Relaxed surfaces of Sc6Sn2O (P-3m1)

Miller indices refer to the conventional cell with roughly a = 6.3 Å, c = 5.2 Å. A slab's termination, or an adsorbate's site, needn't be the most stable one. Unless it was free, the lattice is the bulk crystal's, which may come from another functional.

A (02-21) slab (3 O, 18 Sc and 6 Sn atoms, net moment 9.4 μB), relaxed in RPBE:
27
Lattice="6.4012 0 0 -3.2006 11.851 0 0 0 20.2242" pbc="T T F"
Sc 3.201 7.347 7.43
Sc 1.563 1.574 7.497
Sc 4.838 1.574 7.497
Sn 0 7.636 7.542
O 0 0.005 7.602
Sc -1.63 10.26 7.818
Sc 1.63 10.26 7.818
Sn 3.201 4.252 7.876
Sc 0 4.469 7.871
Sc 0 0.203 9.905
Sn 3.201 0.315 9.924
Sc -1.602 6.254 9.914
Sc 1.602 6.254 9.914
O 0 4.629 10.112
Sc 1.602 3.004 10.31
Sc 4.799 3.004 10.31
Sn 3.201 8.943 10.3
Sc 0 9.055 10.32
Sn 3.201 5.006 12.348
Sc 0 4.789 12.353
Sc -1.57 10.849 12.406
Sc 1.57 10.849 12.406
O 0 9.253 12.622
Sn 0 1.622 12.682
Sc -1.563 7.684 12.728
Sc 1.563 7.684 12.728
Sc 3.201 1.911 12.794

A (02-21) slab with N added as an adsorbate (1 N, 3 O, 18 Sc and 6 Sn atoms, net moment 9.9 μB), relaxed in RPBE with the first 14 atoms held:
28
Lattice="6.4012 0 0 -3.2006 11.851 0 0 0 20.2242" pbc="T T F"
Sc 1.563 1.574 6.247
Sc 4.838 1.574 6.247
Sc 3.201 7.347 6.18
Sn 0 7.636 6.292
O 0 0.005 6.352
Sn 3.201 4.252 6.626
Sc 0 4.469 6.621
Sc -1.63 10.26 6.568
Sc 1.63 10.26 6.568
Sc 0 0.203 8.655
Sn 3.201 0.315 8.674
Sc -1.602 6.254 8.664
Sc 1.602 6.254 8.664
O 0 4.629 8.862
Sn 3.199 8.906 8.907
Sc 1.597 3.013 9.055
Sc 4.805 3.013 9.055
Sc -0.001 9.063 9.075
Sc 0 4.799 11.121
Sn 3.201 5.014 11.112
Sc -1.679 10.732 11.286
Sc 1.676 10.732 11.288
Sn 0 1.625 11.419
O -0.002 9.249 11.366
Sc 3.2 1.901 11.542
Sc -1.652 7.789 11.516
Sc 1.649 7.79 11.516
N 3.199 9.254 11.877

A (02-21) slab with N added as an adsorbate (1 N, 3 O, 18 Sc and 6 Sn atoms, net moment 6.6 μB), relaxed in RPBE with the first 14 atoms held:
28
Lattice="6.4012 0 0 -3.2006 11.851 0 0 0 20.2242" pbc="T T F"
Sc 1.563 1.574 6.247
Sc 4.838 1.574 6.247
Sc 3.201 7.347 6.18
Sn 0 7.636 6.292
O 0 0.005 6.352
Sn 3.201 4.252 6.626
Sc 0 4.469 6.621
Sc -1.63 10.26 6.568
Sc 1.63 10.26 6.568
Sc 0 0.203 8.655
Sn 3.201 0.315 8.674
Sc -1.602 6.254 8.664
Sc 1.602 6.254 8.664
O 0 4.629 8.862
Sc 1.607 3.019 9.05
Sn 3.201 8.936 9.039
Sc 4.794 3.02 9.051
Sc 0 9.099 9.088
Sc 0.001 4.798 11.093
Sn 3.201 5.028 11.084
O -0.001 9.198 11.297
Sn 0 1.697 11.356
Sc -1.489 10.931 11.437
Sc 1.489 10.931 11.439
Sc -1.569 7.664 11.473
Sc 1.569 7.666 11.473
Sc 3.2 1.968 11.793
N 3.2 0.084 12.293

A (02-21) slab with N added as an adsorbate (1 N, 3 O, 18 Sc and 6 Sn atoms, net moment 7.4 μB), relaxed in RPBE with the first 14 atoms held:
28
Lattice="6.4012 0 0 -3.2006 11.851 0 0 0 20.2242" pbc="T T F"
Sc 1.563 1.574 6.247
Sc 4.838 1.574 6.247
Sc 3.201 7.347 6.18
Sn 0 7.636 6.292
O 0 0.005 6.352
Sn 3.201 4.252 6.626
Sc 0 4.469 6.621
Sc -1.63 10.26 6.568
Sc 1.63 10.26 6.568
Sc 0 0.203 8.655
Sn 3.201 0.315 8.674
Sc -1.602 6.254 8.664
Sc 1.602 6.254 8.664
O 0 4.629 8.862
Sc 1.591 3.024 9.072
Sc 4.811 3.023 9.073
Sn 3.199 8.938 9.065
Sc 0 9.046 9.084
Sn 3.2 4.985 11.032
Sc -1.585 10.878 11.162
Sc 1.575 10.882 11.161
Sc 0 4.874 11.285
O -0.003 9.301 11.305
Sn -0.001 1.627 11.441
Sc 3.2 1.932 11.569
Sc -1.481 7.637 11.64
Sc 1.479 7.639 11.643
N -0.001 6.534 12.373

A (02-21) slab (5 O, 30 Sc and 10 Sn atoms, net moment 25.5 μB), relaxed in r2SCAN:
45
Lattice="6.3121 0 0 -3.1561 11.7435 0 0 0 24.9784" pbc="T T F"
Sc 3.156 7.262 7.425
Sc 1.568 1.535 7.503
Sc 4.744 1.535 7.503
Sn 0 7.551 7.523
O 3.156 11.704 7.645
Sc 0 4.431 7.807
Sc -1.602 10.161 7.834
Sc 1.602 10.161 7.834
Sn 3.156 4.196 7.855
Sc 0 0.279 9.89
Sn 3.156 0.289 9.869
Sc -1.578 6.19 9.863
Sc 1.578 6.19 9.863
O 0 4.602 10.002
Sc 1.552 2.993 10.246
Sc 4.76 2.993 10.246
Sn 3.156 8.882 10.241
Sc 0 8.907 10.285
Sc 0 4.895 12.266
Sn 3.156 4.905 12.282
Sc -1.574 10.785 12.311
Sc 1.574 10.785 12.311
O 0 9.199 12.489
Sn 0 1.75 12.696
Sc 3.156 1.76 12.713
Sc -1.574 7.613 12.667
Sc 1.574 7.613 12.667
Sc 1.604 3.661 14.732
Sc 4.708 3.661 14.732
Sc 0 9.49 14.693
Sn 3.156 9.516 14.738
O 3.156 2.053 14.976
Sc 1.578 0.465 15.115
Sc 4.734 0.465 15.115
Sn 0 6.365 15.11
Sc 3.156 6.375 15.089
Sn 0 2.459 17.124
Sc -1.602 8.237 17.144
Sc 1.602 8.237 17.144
Sc 3.156 2.224 17.171
O 3.156 6.693 17.334
Sc 1.588 5.12 17.476
Sc 4.724 5.12 17.476
Sn 0 10.847 17.455
Sc 3.156 11.136 17.554

A (20-21) slab (5 O, 30 Sc and 10 Sn atoms, net moment 24.7 μB), relaxed in r2SCAN with the first 18 atoms held:
45
Lattice="6.3121 0 0 3.1561 11.7435 0 0 0 25.9961" pbc="T T F"
O 3.156 2.055 11.289
Sn 6.312 0.042 12.289
Sc 3.156 0.05 12.288
Sc 4.73 5.919 12.294
Sc 7.894 5.919 12.294
Sc 1.582 2.791 12.703
Sc 4.73 2.791 12.703
Sc 3.156 8.659 12.709
Sn 6.312 8.667 12.708
O 3.156 6.654 13.708
Sc 3.156 4.65 14.707
Sn 6.312 4.642 14.708
Sc 4.73 10.518 14.713
Sc 7.894 10.518 14.713
Sn 3.156 1.523 15.127
Sc 6.312 1.515 15.128
Sc 4.73 7.39 15.122
Sc 7.894 7.39 15.122
Sc 6.312 2.409 7.394
Sn 3.156 2.666 7.529
Sc 4.762 8.498 7.477
Sc 7.862 8.498 7.477
Sc 6.312 11.278 7.797
Sc 1.539 5.253 7.865
Sc 4.773 5.253 7.865
Sn 3.156 11.125 7.865
O 6.312 9.215 8.875
Sn 3.156 7.185 9.819
Sc 1.586 1.327 9.854
Sc 4.726 1.327 9.854
Sc 6.312 7.181 9.879
Sn 6.312 4.046 10.266
Sc 3.156 4.087 10.311
Sc 4.751 9.941 10.275
Sc 7.873 9.941 10.275
O 3.156 11.241 16.114
Sn 6.312 9.323 17.105
Sc 3.156 9.208 17.185
Sc 1.547 3.441 17.273
Sc 4.765 3.441 17.273
Sn 3.156 6.09 17.422
Sc 1.57 0.212 17.521
Sc 4.742 0.212 17.521
Sc 6.312 6.265 17.724
O 6.312 4.352 18.153

A (10-10) slab (2 O, 12 Sc and 4 Sn atoms, net moment 7.5 μB), relaxed in r2SCAN:
18
Lattice="5.1968 0 0 0 6.3121 0 0 0 24.0108" pbc="T T F"
Sc 1.251 3.156 7.441
Sn 1.3 0 7.545
Sc 3.883 1.589 8.306
Sc 3.883 4.723 8.306
O 0.007 3.156 9.272
Sc 1.306 1.597 10.202
Sc 1.306 4.716 10.202
Sn 3.887 0 11.075
Sc 3.898 3.156 11.084
Sc 1.299 0 12.927
Sn 1.31 3.156 12.936
Sc 3.891 1.559 13.808
Sc 3.891 4.753 13.808
O 5.189 0 14.739
Sc 1.314 1.567 15.705
Sc 1.314 4.745 15.705
Sn 3.897 3.156 16.466
Sc 3.946 0 16.57

A (0001) slab (2 O, 12 Sc and 4 Sn atoms, net moment 11 μB), relaxed in r2SCAN with the first 9 atoms held:
18
Lattice="6.3121 0 0 -3.1561 5.4665 0 0 0 23.9845" pbc="T T F"
Sc 1.574 0.909 11.338
Sc 4.738 0.909 11.338
Sn 0 3.644 11.331
Sc 3.156 3.649 11.338
O 0 0 12.647
Sc 0 1.818 13.956
Sn 3.156 1.822 13.963
Sc -1.582 4.558 13.956
Sc 1.582 4.558 13.956
O 0 0 7.76
Sc 0 1.764 8.671
Sc -1.629 4.585 8.671
Sc 1.629 4.585 8.671
Sn 3.156 1.822 8.862
Sc 1.587 0.916 16.512
Sc 4.725 0.916 16.512
Sn 0 3.644 16.53
Sc 3.156 3.634 16.512

A (10-11) slab (3 O, 18 Sc and 6 Sn atoms, net moment 12.7 μB), relaxed in r2SCAN with the first 9 atoms held:
27
Lattice="6.3121 0 0 3.1561 7.5425 0 0 0 24.9278" pbc="T T F"
Sc 4.738 3.824 11.216
Sc 7.886 3.824 11.216
Sc 4.738 6.918 11.833
Sc 7.886 6.918 11.833
Sc 3.156 1.838 13.104
Sn 6.312 1.846 13.106
O 6.312 7.161 13.408
Sn 3.156 4.934 13.71
Sc 6.312 4.942 13.711
Sc 1.542 0.203 7.47
Sc 4.77 0.203 7.47
Sc 1.544 3.374 8.043
Sc 4.768 3.374 8.043
Sn 3.156 5.781 9.309
Sc 6.312 5.81 9.376
O 6.312 3.555 9.657
Sn 3.156 1.387 9.928
Sc 6.312 1.352 9.935
Sc 4.748 7.364 14.991
Sc 7.877 7.364 14.991
Sc 1.55 2.975 15.71
Sc 4.762 2.975 15.71
Sn 6.312 5.44 16.765
O 3.156 3.192 17.029
Sc 3.156 5.335 17.084
Sn 6.312 0.86 17.324
Sc 3.156 1.072 17.48

A (03-32) slab (7 O, 42 Sc and 14 Sn atoms, net moment 31.1 μB), relaxed in r2SCAN:
63
Lattice="6.3121 0 0 0 19.0419 0 0 0 25.3394" pbc="T T F"
Sc 3.156 3.245 7.431
Sn 0 3.324 7.562
Sc 1.618 5.837 8.153
Sc 4.694 5.837 8.153
O 3.156 7.424 8.239
Sc 1.589 8.976 8.253
Sc 4.723 8.976 8.253
Sn 0 11.55 8.949
Sc 3.156 11.783 8.926
Sc 0 14.627 8.9
Sn 3.156 14.906 9.042
Sc 1.541 1.558 9.606
Sc 4.771 1.558 9.606
Sc 1.552 17.432 9.675
Sc 4.76 17.432 9.675
O 0 18.972 9.699
Sc 0 4.219 10.45
Sn 3.156 4.213 10.415
Sn 0 7.402 10.427
Sc 3.156 7.406 10.475
O 3.156 11.667 11.121
Sc 1.601 10.039 11.155
Sc 4.711 10.039 11.155
Sc 1.575 13.259 11.183
Sc 4.737 13.259 11.183
Sc 0 0.018 11.917
Sn 3.156 0.02 11.883
Sn 0 15.878 11.907
Sc 3.156 15.903 11.961
Sc 1.575 2.649 12.646
Sc 4.737 2.649 12.646
O 0 4.255 12.67
Sc 1.575 5.86 12.693
Sc 4.737 5.86 12.693
Sc 0 8.492 13.422
Sc 3.156 11.648 13.378
Sn 0 11.673 13.433
Sn 3.156 8.49 13.456
Sc 1.575 14.293 14.156
Sc 4.737 14.293 14.156
O 3.156 15.885 14.218
Sc 1.601 17.512 14.184
Sc 4.711 17.512 14.184
Sn 0 1.108 14.913
Sc 3.156 1.104 14.865
Sc 0 4.291 14.89
Sn 3.156 4.296 14.925
O 0 8.58 15.64
Sc 1.541 6.952 15.733
Sc 4.771 6.952 15.733
Sc 1.552 10.12 15.665
Sc 4.76 10.12 15.665
Sn 3.156 12.645 16.297
Sc 0 12.925 16.439
Sc 3.156 15.768 16.413
Sn 0 16.002 16.39
O 3.156 1.086 17.101
Sc 1.589 18.575 17.086
Sc 4.723 18.575 17.086
Sc 1.618 2.673 17.186
Sc 4.694 2.673 17.186
Sn 0 5.186 17.777
Sc 3.156 5.265 17.909

A (30-31) slab (6 O, 36 Sc and 12 Sn atoms, net moment 27.1 μB), relaxed in r2SCAN with the first 23 atoms held:
54
Lattice="6.3121 0 0 3.1561 16.5211 0 0 0 24.7883" pbc="T T F"
Sn 3.156 3.059 10.454
Sc 6.312 3.067 10.451
Sc 1.574 5.839 10.46
Sc 4.738 5.839 10.46
O 6.312 9.808 10.889
Sc 3.156 0.028 11.327
Sn 6.312 0.036 11.324
Sc 4.738 13.778 11.318
Sc 7.886 13.778 11.318
Sn 3.156 7.964 12.173
Sc 6.312 7.971 12.171
Sc 4.738 10.743 12.18
Sc 7.886 10.743 12.18
O 6.312 14.712 12.609
Sc 1.582 2.161 13.037
Sc 4.73 2.161 13.037
Sc 3.156 4.932 13.046
Sn 6.312 4.94 13.044
Sn 3.156 12.868 13.893
Sc 6.312 12.876 13.891
Sc 4.738 15.647 13.899
Sc 7.886 15.647 13.899
O 3.156 3.095 14.328
Sc 1.58 4.01 7.9
Sc 4.732 4.01 7.9
Sc 6.312 6.692 7.871
O 3.156 16.349 7.867
Sn 3.156 6.699 7.964
Sc 1.551 0.852 8.603
Sc 4.761 0.852 8.603
Sc 3.156 14.519 8.579
Sn 6.312 14.736 8.852
O 6.312 4.908 9.204
Sc 4.754 8.907 9.549
Sc 7.87 8.907 9.549
Sc 6.312 11.68 9.517
Sn 3.156 11.595 9.644
Sc 1.589 7.064 14.735
Sc 4.723 7.064 14.735
Sc 3.156 9.848 14.744
Sn 6.312 9.87 14.802
Sn 6.312 1.312 15.577
Sc 3.156 1.203 15.715
Sc 1.598 3.996 15.66
Sc 4.714 3.996 15.66
O 3.156 7.999 16.002
Sn 6.312 14.669 16.418
Sc 4.696 12.051 16.459
Sc 7.929 12.051 16.459
Sc 3.156 14.929 16.501
Sn 6.312 6.214 17.248
Sc 3.156 6.208 17.335
Sc 4.714 8.895 17.305
Sc 7.91 8.895 17.305

A (11-21) slab (4 O, 24 Sc and 8 Sn atoms, net moment 20.8 μB), relaxed in r2SCAN:
36
Lattice="8.1762 0 0 0.8666 8.1301 0 0 0 24.3588" pbc="T T F"
Sc 7.739 0.592 7.519
Sc 1.273 3.585 7.481
Sc 4.041 5.036 7.525
Sn 5.795 7.624 7.58
O 3.229 3.035 8.182
Sc 2.505 0.957 8.617
Sc 5.261 2.357 8.683
Sc 7.003 5.132 8.748
Sn 1.706 6.377 8.866
Sn 8.188 2.472 10.081
Sc 2.903 3.818 10.198
Sc 4.562 6.536 10.201
Sc 7.44 7.915 10.214
O 6.608 5.906 10.845
Sc 5.767 3.941 11.438
Sn 4.124 1.267 11.476
Sc 8.636 5.312 11.525
Sc 2.123 8.068 11.468
Sc 7.013 1.406 12.834
Sc 1.706 2.777 12.92
Sn 3.349 5.451 12.882
Sc 6.216 6.781 12.891
O 0.865 0.812 13.514
Sc 0.899 6.934 14.145
Sc 2.91 0.183 14.158
Sc 4.57 2.9 14.161
Sn 7.461 4.246 14.278
Sn 5.767 0.342 15.493
Sc 0.47 1.587 15.611
Sc 2.211 4.362 15.676
Sc 4.968 5.762 15.742
O 4.244 3.684 16.177
Sc 3.432 1.683 16.834
Sc 7.91 6.127 16.84
Sn 2.544 7.225 16.779
Sc 6.2 3.134 16.878

A (30-32) slab (7 O, 42 Sc and 14 Sn atoms, net moment 32.3 μB), relaxed in r2SCAN with the first 27 atoms held:
63
Lattice="6.3121 0 0 0 19.0419 0 0 0 24.6107" pbc="T T F"
Sc 1.574 4.805 10.441
Sc 4.738 4.805 10.441
Sc 1.574 7.96 10.434
Sc 4.738 7.96 10.434
O 3.156 15.903 10.438
Sc 0 10.625 11.193
Sn 3.156 10.633 11.193
Sn 0 13.78 11.174
Sc 3.156 13.788 11.174
Sc 1.582 0.566 11.926
Sc 4.73 0.566 11.926
O 0 8.51 11.929
Sc 1.582 16.453 11.933
Sc 4.73 16.453 11.933
Sn 0 3.24 12.685
Sc 3.156 3.232 12.685
Sc 0 6.394 12.666
Sn 3.156 6.386 12.666
O 3.156 1.116 13.421
Sc 1.574 9.06 13.425
Sc 4.738 9.06 13.425
Sc 1.574 12.215 13.418
Sc 4.738 12.215 13.418
Sc 0 14.88 14.177
Sn 3.156 14.888 14.177
Sn 0 18.035 14.158
Sc 3.156 18.043 14.158
Sc 1.544 0.498 7.502
Sc 4.769 0.498 7.502
Sc 1.553 3.692 7.484
Sc 4.759 3.692 7.484
O 3.156 11.358 7.804
Sc 3.156 9.402 7.999
Sn 3.156 6.278 8.207
Sc 0 6.41 8.16
Sn 0 9.533 8.316
Sc 1.609 12.153 8.788
Sc 4.703 12.153 8.788
Sc 1.592 15.419 8.924
Sc 4.72 15.419 8.924
O 0 4.252 8.966
Sc 0 2.12 9.705
Sn 3.156 2.148 9.684
Sn 0 18.001 9.697
Sc 3.156 18.047 9.753
Sc 1.595 1.662 14.939
Sc 4.717 1.662 14.939
O 0 12.753 14.9
Sc 1.557 4.891 14.999
Sc 4.755 4.891 14.999
Sn 0 7.493 15.543
Sc 0 10.591 15.695
Sn 3.156 10.688 15.663
Sc 3.156 7.482 15.839
O 3.156 5.37 16.247
Sc 1.564 13.28 16.372
Sc 4.748 13.28 16.372
Sc 1.544 16.55 16.402
Sc 4.768 16.55 16.402
Sn 0 3.214 16.999
Sn 3.156 0.067 17.083
Sc 3.156 3.388 17.122
Sc 0 0.258 17.253

A (03-32) slab (7 O, 42 Sc and 14 Sn atoms, net moment 33.3 μB), relaxed in r2SCAN with the first 27 atoms held:
63
Lattice="6.3121 0 0 0 19.0419 0 0 0 24.6145" pbc="T T F"
Sc 0 8.481 10.441
Sn 3.156 8.479 10.434
Sc 3.156 11.677 10.445
Sn 0 11.68 10.453
Sc 1.582 14.31 11.182
Sc 4.73 14.31 11.182
O 3.156 15.903 11.189
Sc 1.582 17.497 11.197
Sc 4.73 17.497 11.197
Sn 0 1.085 11.926
Sc 3.156 1.088 11.933
Sc 0 4.283 11.937
Sn 3.156 4.286 11.945
Sc 1.574 6.916 12.674
Sc 4.738 6.916 12.674
O 0 8.51 12.681
Sc 1.574 10.103 12.689
Sc 4.738 10.103 12.689
Sc 0 12.736 13.425
Sn 3.156 12.733 13.418
Sn 0 15.934 13.437
Sc 3.156 15.932 13.429
O 3.156 1.116 14.173
Sc 1.582 2.71 14.181
Sc 4.73 2.71 14.181
Sc 1.582 18.565 14.165
Sc 4.73 18.565 14.165
Sc 3.156 7.272 7.432
Sc 0 4.419 7.496
Sn 3.156 4.273 7.585
Sn 0 7.508 7.556
Sc 1.602 10.072 8.198
Sc 4.711 10.072 8.198
O 3.156 11.628 8.193
Sc 1.58 13.202 8.251
Sc 4.732 13.202 8.251
Sc 0 18.929 8.819
Sn 0 15.799 8.957
Sc 3.156 15.992 8.958
Sn 3.156 0.033 9.076
Sc 1.557 2.611 9.584
Sc 4.755 2.611 9.584
O 0 4.259 9.66
Sc 1.576 5.864 9.728
Sc 4.736 5.864 9.728
Sc 3.156 5.344 14.876
Sn 0 5.369 14.916
Sc 0 8.585 14.909
Sn 3.156 8.564 14.952
Sc 1.55 11.203 15.697
Sc 4.762 11.203 15.697
O 0 12.795 15.681
Sc 1.554 14.355 15.675
Sc 4.758 14.355 15.675
Sn 3.156 16.91 16.318
Sc 3.156 1.004 16.411
Sn 0 1.227 16.409
Sc 0 17.173 16.436
Sc 1.584 3.824 17.096
Sc 4.728 3.824 17.096
O 3.156 5.385 17.096
Sc 1.634 6.986 17.112
Sc 4.678 6.986 17.112

A (21-32) slab (7 O, 42 Sc and 14 Sn atoms, net moment 30.7 μB), relaxed in r2SCAN:
63
Lattice="8.1762 0 0 1.5699 13.5615 0 0 0 25.6703" pbc="T T F"
Sc 7.704 9.926 7.529
Sc 2.891 2.907 7.565
Sc 4.853 11.334 7.818
Sn 8.157 4.359 7.852
O 4.873 2.413 8.128
Sc 6.71 7.058 8.192
Sc 6.854 1.601 8.318
Sn 1.58 0.311 8.378
Sc 3.674 8.522 8.402
Sc 5.31 4.277 8.981
Sc 1.98 11.18 9.056
Sc 2.349 5.662 9.236
Sn 7.277 12.371 9.348
O 4.052 10.35 9.608
Sc 4.092 1.405 9.843
Sn 8.977 8.323 9.849
Sc 1.167 2.829 10.142
Sc 6.084 9.558 10.137
Sc 7.705 5.53 10.732
Sc 4.399 12.237 10.753
Sc 8.073 0.058 10.938
Sn 4.839 6.799 10.861
O 1.6 4.762 11.205
Sn 6.461 2.69 11.475
Sc 3.208 9.449 11.469
Sc 3.629 4.027 11.694
Sc 8.518 10.785 11.752
Sc 1.979 6.666 12.295
Sc 6.831 13.443 12.344
Sn 2.399 1.236 12.548
Sc 7.278 7.993 12.574
O 8.88 12.715 12.835
Sc 0.735 3.876 13.096
Sn 5.614 10.633 13.123
Sc 2.752 11.987 13.327
Sc 6.034 5.203 13.375
Sc 7.671 1.084 13.919
Sc 4.384 7.842 13.976
Sc 4.805 2.42 14.202
Sn 1.552 9.18 14.195
O 6.413 7.107 14.465
Sc 8.116 11.811 14.732
Sn 3.173 5.07 14.809
Sc 8.484 6.34 14.938
Sc 5.183 13.194 14.917
Sc 1.929 2.311 15.533
Sc 6.845 9.04 15.528
Sn 7.212 3.546 15.822
Sc 3.921 10.464 15.827
O 3.961 1.519 16.063
Sn 2.306 13.06 16.322
Sc 5.664 6.207 16.434
Sc 6.033 0.689 16.614
Sc 2.703 7.592 16.689
Sc 4.339 3.347 17.269
Sn 6.433 11.558 17.292
Sc 9.335 10.268 17.353
Sc 1.303 4.811 17.478
O 3.14 9.456 17.542
Sn 8.032 7.51 17.818
Sc 3.16 0.535 17.852
Sc 0.309 1.944 18.142
Sc 5.122 8.962 18.105

A (10-12) slab (5 O, 30 Sc and 10 Sn atoms, net moment 20.2 μB), relaxed in r2SCAN:
45
Lattice="6.3121 0 0 0 12.1052 0 0 0 25.8356" pbc="T T F"
Sc 1.564 11.802 7.504
Sc 4.748 11.802 7.504
Sc 3.156 5.116 7.729
Sn 0 4.92 7.96
O 3.156 7.049 8.382
Sc 3.156 9.21 8.473
Sn 0 9.447 8.687
Sc 1.564 2.557 8.975
Sc 4.748 2.557 8.975
Sc 1.553 6.926 9.727
Sc 4.759 6.926 9.727
Sn 3.156 0.022 10.159
Sc 0 0.072 10.187
O 0 2.233 10.592
Sn 3.156 4.437 10.939
Sc 0 4.422 11.016
Sc 1.592 9.661 11.321
Sc 4.72 9.661 11.321
Sc 1.589 1.984 12.131
Sc 4.724 1.984 12.131
Sn 0 7.192 12.509
Sc 3.156 7.194 12.511
O 3.156 9.399 12.918
Sn 0 11.607 13.327
Sc 3.156 11.604 13.325
Sc 1.589 4.709 13.705
Sc 4.724 4.709 13.705
Sc 1.592 9.137 14.515
Sc 4.72 9.137 14.515
Sc 0 2.271 14.819
Sn 3.156 2.256 14.896
O 0 4.46 15.244
Sc 0 6.621 15.649
Sn 3.156 6.671 15.677
Sc 1.553 11.872 16.108
Sc 4.759 11.872 16.108
Sc 1.564 4.136 16.861
Sc 4.748 4.136 16.861
Sn 0 9.351 17.149
Sc 3.156 9.588 17.363
O 3.156 11.749 17.453
Sn 0 1.774 17.876
Sc 3.156 1.577 18.107
Sc 1.564 6.997 18.331
Sc 4.748 6.997 18.331
